Relaxed structures from a DFT study of Mo(C2H4)Cp2Cl adsorbed on Mo(110)

They can include metastable forms and reference structures, such as a clean host or a free molecule. Learned potentials proposed many of the starting structures, and made any amorphous part.

A slab (C12ClH14Mo101), relaxed in rev-vdW-DF2 with the first 50 atoms held:
128
Lattice="13.6343 0 0 -4.5448 12.8545 0 0 0 22.5" pbc="T T F"
Mo 0 0 6
Mo 2.727 0 6
Mo 5.454 0 6
Mo 8.181 0 6
Mo 10.907 0 6
Mo -0.909 2.571 6
Mo 1.818 2.571 6
Mo 4.545 2.571 6
Mo 7.272 2.571 6
Mo 9.998 2.571 6
Mo -1.818 5.142 6
Mo 0.909 5.142 6
Mo 3.636 5.142 6
Mo 6.363 5.142 6
Mo 9.089 5.142 6
Mo -2.727 7.713 6
Mo 0 7.713 6
Mo 2.727 7.713 6
Mo 5.454 7.713 6
Mo 8.181 7.713 6
Mo -3.636 10.284 6
Mo -0.909 10.284 6
Mo 1.818 10.284 6
Mo 4.545 10.284 6
Mo 7.272 10.284 6
Mo 0.909 1.286 8.226
Mo 3.636 1.286 8.226
Mo 6.363 1.286 8.226
Mo 9.089 1.286 8.226
Mo 11.816 1.286 8.226
Mo 0 3.856 8.226
Mo 2.727 3.856 8.226
Mo 5.454 3.856 8.226
Mo 8.181 3.856 8.226
Mo 10.907 3.856 8.226
Mo -0.909 6.427 8.226
Mo 1.818 6.427 8.226
Mo 4.545 6.427 8.226
Mo 7.272 6.427 8.226
Mo 9.999 6.427 8.226
Mo -1.818 8.998 8.226
Mo 0.909 8.998 8.226
Mo 3.636 8.998 8.226
Mo 6.363 8.998 8.226
Mo 9.089 8.998 8.226
Mo -2.727 11.569 8.226
Mo 0 11.569 8.226
Mo 2.727 11.569 8.226
Mo 5.454 11.569 8.226
Mo 8.181 11.569 8.226
Mo 2.704 -0.001 10.449
Mo -0.904 2.554 10.42
Mo 4.537 2.559 10.443
Mo 9.094 5.144 10.444
Mo 6.362 5.159 10.437
Mo 2.748 7.751 10.423
Mo -3.635 10.281 10.447
Mo 1.831 10.295 10.438
Mo 6.352 12.842 10.449
Mo 9.066 12.839 10.446
Mo 8.174 0.012 10.454
Mo 1.803 2.561 10.477
Mo 7.26 2.576 10.459
Mo 10.006 2.568 10.458
Mo -1.803 5.12 10.464
Mo 0.911 5.121 10.455
Mo 3.653 5.149 10.487
Mo -2.716 7.703 10.47
Mo 0.008 7.697 10.467
Mo 5.449 7.724 10.475
Mo 8.182 7.712 10.452
Mo -0.904 10.276 10.464
Mo 4.554 10.313 10.453
Mo 7.271 10.271 10.467
Mo 0.905 12.849 10.453
Mo 3.671 1.286 12.616
Mo 6.371 1.27 12.621
Mo 9.055 1.296 12.587
Mo 8.208 3.86 12.592
Mo 10.877 3.903 12.596
Mo 1.886 6.435 12.589
Mo 10.009 6.438 12.598
Mo 7.302 6.451 12.572
Mo -1.889 9.014 12.634
Mo 0.851 9.01 12.601
Mo 3.583 9.027 12.61
Mo 6.371 8.997 12.585
Mo 9.103 8.993 12.615
Mo 8.186 11.517 12.578
Mo -2.712 11.566 12.585
Mo -0.011 11.578 12.584
Mo 2.695 11.564 12.594
Mo 5.439 11.576 12.565
Mo 0.852 1.212 12.719
Mo 11.801 1.289 12.652
Mo 2.769 3.75 12.733
Mo 0.007 3.849 12.703
Mo 5.536 3.908 12.694
Mo 4.612 6.427 12.656
Mo -0.88 6.472 12.768
C -0.592 8.108 14.396
C 5.084 2.311 14.536
C 12 2.948 14.498
Mo 1.113 5.125 14.528
C 3.578 2.447 14.603
Cl 3.259 7.481 14.611
H 0.356 8.688 14.645
C 12.974 0.846 14.809
C 11.696 1.532 14.789
H 11.242 3.699 14.83
H -1.441 8.723 14.805
C 0.421 1.824 14.868
C -0.185 3.199 14.895
C 5.645 3.62 14.877
C 3.256 3.895 14.878
C 4.579 4.579 14.872
H 5.567 1.417 14.972
C -0.543 6.727 14.988
H 3.025 1.693 15.168
H 8.541 12.68 15.185
H 10.812 1.189 15.329
H 4.72 5.566 15.31
H 6.611 3.764 15.359
H 1.29 1.602 15.491
H -1.466 6.438 15.511
H 0.31 6.637 15.744
H 2.598 4.104 15.782
H -0.123 3.726 15.883

A slab (C12ClH14Mo101), relaxed in rev-vdW-DF2 with the first 50 atoms held:
128
Lattice="13.6343 0 0 -4.5448 12.8545 0 0 0 22.5" pbc="T T F"
Mo 0 0 6
Mo 2.727 0 6
Mo 5.454 0 6
Mo 8.181 0 6
Mo 10.907 0 6
Mo -0.909 2.571 6
Mo 1.818 2.571 6
Mo 4.545 2.571 6
Mo 7.272 2.571 6
Mo 9.998 2.571 6
Mo -1.818 5.142 6
Mo 0.909 5.142 6
Mo 3.636 5.142 6
Mo 6.363 5.142 6
Mo 9.089 5.142 6
Mo -2.727 7.713 6
Mo 0 7.713 6
Mo 2.727 7.713 6
Mo 5.454 7.713 6
Mo 8.181 7.713 6
Mo -3.636 10.284 6
Mo -0.909 10.284 6
Mo 1.818 10.284 6
Mo 4.545 10.284 6
Mo 7.272 10.284 6
Mo 0.909 1.286 8.226
Mo 3.636 1.286 8.226
Mo 6.363 1.286 8.226
Mo 9.089 1.286 8.226
Mo 11.816 1.286 8.226
Mo 0 3.856 8.226
Mo 2.727 3.856 8.226
Mo 5.454 3.856 8.226
Mo 8.181 3.856 8.226
Mo 10.907 3.856 8.226
Mo -0.909 6.427 8.226
Mo 1.818 6.427 8.226
Mo 4.545 6.427 8.226
Mo 7.272 6.427 8.226
Mo 9.999 6.427 8.226
Mo -1.818 8.998 8.226
Mo 0.909 8.998 8.226
Mo 3.636 8.998 8.226
Mo 6.363 8.998 8.226
Mo 9.089 8.998 8.226
Mo -2.727 11.569 8.226
Mo 0 11.569 8.226
Mo 2.727 11.569 8.226
Mo 5.454 11.569 8.226
Mo 8.181 11.569 8.226
Mo 4.548 2.544 10.42
Mo 12.72 2.574 10.446
Mo 0.902 5.128 10.419
Mo 11.817 5.135 10.445
Mo 2.723 7.699 10.44
Mo 8.203 7.74 10.438
Mo 4.558 10.295 10.412
Mo -1.824 12.83 10.449
Mo 0.892 12.845 10.447
Mo 8.16 0.018 10.466
Mo 10.897 0.007 10.451
Mo 13.622 0.008 10.459
Mo 1.825 2.555 10.462
Mo 7.25 2.599 10.48
Mo 9.983 2.58 10.463
Mo 3.639 5.118 10.467
Mo 6.357 5.155 10.472
Mo 9.069 5.163 10.485
Mo -2.722 7.719 10.459
Mo 0.011 7.704 10.463
Mo 5.481 7.696 10.482
Mo -3.621 10.31 10.453
Mo -0.885 10.264 10.469
Mo 1.824 10.279 10.452
Mo 7.275 10.289 10.465
Mo 0.848 1.262 12.571
Mo 9.097 1.29 12.591
Mo 11.802 1.299 12.61
Mo 2.659 3.807 12.57
Mo 10.93 3.841 12.602
Mo -0.008 3.858 12.574
Mo -0.902 6.427 12.594
Mo 10.089 6.413 12.587
Mo 1.829 6.46 12.639
Mo -1.763 8.971 12.58
Mo 3.647 9.038 12.584
Mo 9.072 9.039 12.606
Mo 6.318 9.059 12.594
Mo 0.029 11.504 12.583
Mo -2.73 11.553 12.562
Mo 2.719 11.578 12.575
Mo 5.456 11.606 12.577
Mo 8.163 11.569 12.596
Mo 6.343 1.23 12.702
Mo 3.62 1.269 12.663
Mo 5.435 3.831 12.708
Mo 8.223 3.85 12.714
Mo 4.482 6.416 12.728
Mo 0.937 8.945 12.705
Mo 7.354 6.521 12.783
C 8.896 7.438 14.302
C 3.702 2.781 14.567
Mo 6.267 5.245 14.595
H 9.213 8.507 14.583
C 2.938 6.382 14.681
H 9.759 6.8 14.673
C 2.123 7.641 14.691
C 4.444 8.195 14.67
C 3.093 8.762 14.743
C 4.856 0.784 14.849
C 3.529 1.352 14.841
C 5.847 1.838 14.864
C 5.133 3.155 14.868
H 2.883 3.459 14.879
C 4.394 6.71 14.886
C 7.628 7.084 15.033
H 5.283 8.773 15.074
H 2.542 5.503 15.195
H 0.515 12.615 15.175
H 2.658 0.889 15.303
Cl 8.279 3.905 15.251
H 1.237 7.674 15.335
H 2.891 9.66 15.329
H 6.808 1.714 15.368
H 7.099 7.981 15.382
H 5.228 3.707 15.845
H 4.846 6.342 15.861
H 7.864 6.448 15.91

A slab (C12ClH14Mo101), relaxed in rev-vdW-DF2 with the first 50 atoms held:
128
Lattice="13.6343 0 0 -4.5448 12.8545 0 0 0 22.5" pbc="T T F"
Mo 0 0 6
Mo 2.727 0 6
Mo 5.454 0 6
Mo 8.181 0 6
Mo 10.907 0 6
Mo -0.909 2.571 6
Mo 1.818 2.571 6
Mo 4.545 2.571 6
Mo 7.272 2.571 6
Mo 9.998 2.571 6
Mo -1.818 5.142 6
Mo 0.909 5.142 6
Mo 3.636 5.142 6
Mo 6.363 5.142 6
Mo 9.089 5.142 6
Mo -2.727 7.713 6
Mo 0 7.713 6
Mo 2.727 7.713 6
Mo 5.454 7.713 6
Mo 8.181 7.713 6
Mo -3.636 10.284 6
Mo -0.909 10.284 6
Mo 1.818 10.284 6
Mo 4.545 10.284 6
Mo 7.272 10.284 6
Mo 0.909 1.286 8.226
Mo 3.636 1.286 8.226
Mo 6.363 1.286 8.226
Mo 9.089 1.286 8.226
Mo 11.816 1.286 8.226
Mo 0 3.856 8.226
Mo 2.727 3.856 8.226
Mo 5.454 3.856 8.226
Mo 8.181 3.856 8.226
Mo 10.907 3.856 8.226
Mo -0.909 6.427 8.226
Mo 1.818 6.427 8.226
Mo 4.545 6.427 8.226
Mo 7.272 6.427 8.226
Mo 9.999 6.427 8.226
Mo -1.818 8.998 8.226
Mo 0.909 8.998 8.226
Mo 3.636 8.998 8.226
Mo 6.363 8.998 8.226
Mo 9.089 8.998 8.226
Mo -2.727 11.569 8.226
Mo 0 11.569 8.226
Mo 2.727 11.569 8.226
Mo 5.454 11.569 8.226
Mo 8.181 11.569 8.226
Mo 8.195 0.014 10.437
Mo 13.622 0.009 10.434
Mo -0.887 2.584 10.448
Mo 1.824 2.58 10.447
Mo 11.815 5.142 10.445
Mo 5.435 7.681 10.426
Mo -0.914 10.282 10.439
Mo 1.812 10.263 10.429
Mo 2.716 0.005 10.46
Mo 10.919 0.008 10.469
Mo 4.55 2.564 10.459
Mo 7.273 2.578 10.461
Mo 10.019 2.573 10.454
Mo 3.63 5.128 10.47
Mo 6.357 5.135 10.45
Mo 9.083 5.145 10.466
Mo 0.91 5.151 10.466
Mo -0.003 7.707 10.454
Mo 2.73 7.703 10.461
Mo 8.173 7.717 10.469
Mo 10.892 7.721 10.465
Mo 4.534 10.28 10.479
Mo 7.269 10.302 10.476
Mo 9.978 10.303 10.458
Mo 0.919 12.851 10.457
Mo 3.665 1.274 12.588
Mo 6.339 1.283 12.627
Mo 9.067 1.272 12.609
Mo 8.179 3.846 12.583
Mo -0.009 3.909 12.577
Mo 2.737 3.85 12.573
Mo 5.474 3.858 12.598
Mo 10.891 3.862 12.586
Mo -0.915 6.426 12.606
Mo 1.827 6.435 12.595
Mo 4.567 6.436 12.591
Mo 10.047 6.407 12.619
Mo 7.272 6.453 12.636
Mo -1.826 8.991 12.583
Mo 0.875 8.977 12.552
Mo 3.634 8.983 12.624
Mo 6.33 9.006 12.614
Mo -2.699 11.514 12.588
Mo 2.65 11.523 12.645
Mo -0.029 11.565 12.591
Mo 0.911 1.284 12.664
Mo 11.853 1.346 12.71
Mo 8.18 11.589 12.688
Mo 9.061 8.974 12.769
Mo 5.432 11.65 12.758
C 8.84 7.313 14.4
C 7.543 0.103 14.534
C -3.852 12.408 14.475
C 9.053 0.056 14.591
Mo 7.001 10.154 14.63
H 7.877 6.818 14.727
C 3.621 10.708 14.712
C 0.964 0.97 14.8
C -0.326 1.627 14.843
H 9.684 6.66 14.77
C 2.496 11.615 14.823
H -3.077 11.673 14.806
C 12.251 0.628 14.852
C 4.901 11.477 14.868
C 8.332 12.113 14.873
H 7.006 0.976 14.952
C 8.91 8.709 14.968
H 3.566 9.676 15.091
H 9.557 0.826 15.186
H -0.461 2.637 15.235
H 9.922 9.018 15.275
H 1.55 11.394 15.317
H 11.346 0.818 15.431
H 1.839 1.313 15.354
H 5.454 11.315 15.824
H 8.248 8.822 15.855
H 8.307 11.609 15.87
Cl 5.874 8.675 16.177

A slab (C12ClH14Mo101), relaxed in rev-vdW-DF2 with the first 50 atoms held:
128
Lattice="13.6343 0 0 -4.5448 12.8545 0 0 0 22.5" pbc="T T F"
Mo 0 0 6
Mo 2.727 0 6
Mo 5.454 0 6
Mo 8.181 0 6
Mo 10.907 0 6
Mo -0.909 2.571 6
Mo 1.818 2.571 6
Mo 4.545 2.571 6
Mo 7.272 2.571 6
Mo 9.998 2.571 6
Mo -1.818 5.142 6
Mo 0.909 5.142 6
Mo 3.636 5.142 6
Mo 6.363 5.142 6
Mo 9.089 5.142 6
Mo -2.727 7.713 6
Mo 0 7.713 6
Mo 2.727 7.713 6
Mo 5.454 7.713 6
Mo 8.181 7.713 6
Mo -3.636 10.284 6
Mo -0.909 10.284 6
Mo 1.818 10.284 6
Mo 4.545 10.284 6
Mo 7.272 10.284 6
Mo 0.909 1.286 8.226
Mo 3.636 1.286 8.226
Mo 6.363 1.286 8.226
Mo 9.089 1.286 8.226
Mo 11.816 1.286 8.226
Mo 0 3.856 8.226
Mo 2.727 3.856 8.226
Mo 5.454 3.856 8.226
Mo 8.181 3.856 8.226
Mo 10.907 3.856 8.226
Mo -0.909 6.427 8.226
Mo 1.818 6.427 8.226
Mo 4.545 6.427 8.226
Mo 7.272 6.427 8.226
Mo 9.999 6.427 8.226
Mo -1.818 8.998 8.226
Mo 0.909 8.998 8.226
Mo 3.636 8.998 8.226
Mo 6.363 8.998 8.226
Mo 9.089 8.998 8.226
Mo -2.727 11.569 8.226
Mo 0 11.569 8.226
Mo 2.727 11.569 8.226
Mo 5.454 11.569 8.226
Mo 8.181 11.569 8.226
Mo 1.818 2.591 10.434
Mo 4.537 2.552 10.42
Mo 6.374 5.15 10.445
Mo -1.803 5.171 10.422
Mo 0.914 5.154 10.443
Mo 8.202 7.721 10.444
Mo 7.279 10.273 10.444
Mo 3.626 12.839 10.439
Mo 2.709 0.001 10.466
Mo 7.287 2.549 10.47
Mo 9.984 2.566 10.472
Mo 12.715 2.581 10.461
Mo 3.645 5.143 10.463
Mo 9.099 5.155 10.472
Mo -2.728 7.724 10.461
Mo 0.006 7.722 10.477
Mo 2.737 7.704 10.47
Mo 5.465 7.71 10.461
Mo -0.917 10.29 10.465
Mo 1.796 10.27 10.457
Mo 4.534 10.279 10.456
Mo 9.994 10.29 10.467
Mo 0.906 12.846 10.463
Mo 9.067 12.848 10.453
Mo 6.342 12.853 10.469
Mo 3.622 1.282 12.571
Mo 6.316 1.296 12.586
Mo 5.409 3.825 12.613
Mo 0.023 3.863 12.586
Mo 2.736 3.876 12.567
Mo 10.924 3.904 12.592
Mo -0.874 6.431 12.567
Mo 1.832 6.419 12.596
Mo 7.234 6.397 12.644
Mo 10.018 6.46 12.636
Mo -1.833 9.04 12.591
Mo 0.925 9.024 12.602
Mo 3.658 8.952 12.578
Mo 6.389 9.01 12.585
Mo 9.084 8.998 12.587
Mo 5.453 11.494 12.55
Mo -2.735 11.56 12.634
Mo -0.006 11.584 12.609
Mo 2.69 11.602 12.623
Mo 0.945 1.327 12.664
Mo 11.789 1.275 12.75
Mo 8.124 3.875 12.748
Mo 4.581 6.452 12.674
Mo 8.212 11.641 12.667
Mo 9.065 1.224 12.787
C 4.204 12.305 14.317
C -0.161 2.166 14.646
Mo 9.968 2.705 14.567
H 5.015 11.564 14.615
C 12.455 0.021 14.677
C 6.523 3.286 14.699
C 7.617 5.372 14.691
C 6.14 5.633 14.662
H 3.247 11.785 14.653
C -4.22 12.713 14.652
C 0.912 1.192 14.827
C 5.478 4.308 14.767
Cl 10.893 5.211 14.835
C 12.152 1.49 14.863
C 7.86 3.908 14.895
H -0.03 3.206 14.995
C 8.937 0.738 15.104
H 6.327 2.27 15.068
H 8.286 6.075 15.193
H -3.745 11.864 15.163
H 7.302 12.161 15.241
H 5.745 6.461 15.264
H 1.821 1.378 15.399
H 4.574 4.168 15.362
H 8.005 1.034 15.61
H 11.607 1.796 15.805
H 8.445 3.607 15.822
H 9.717 0.579 15.873
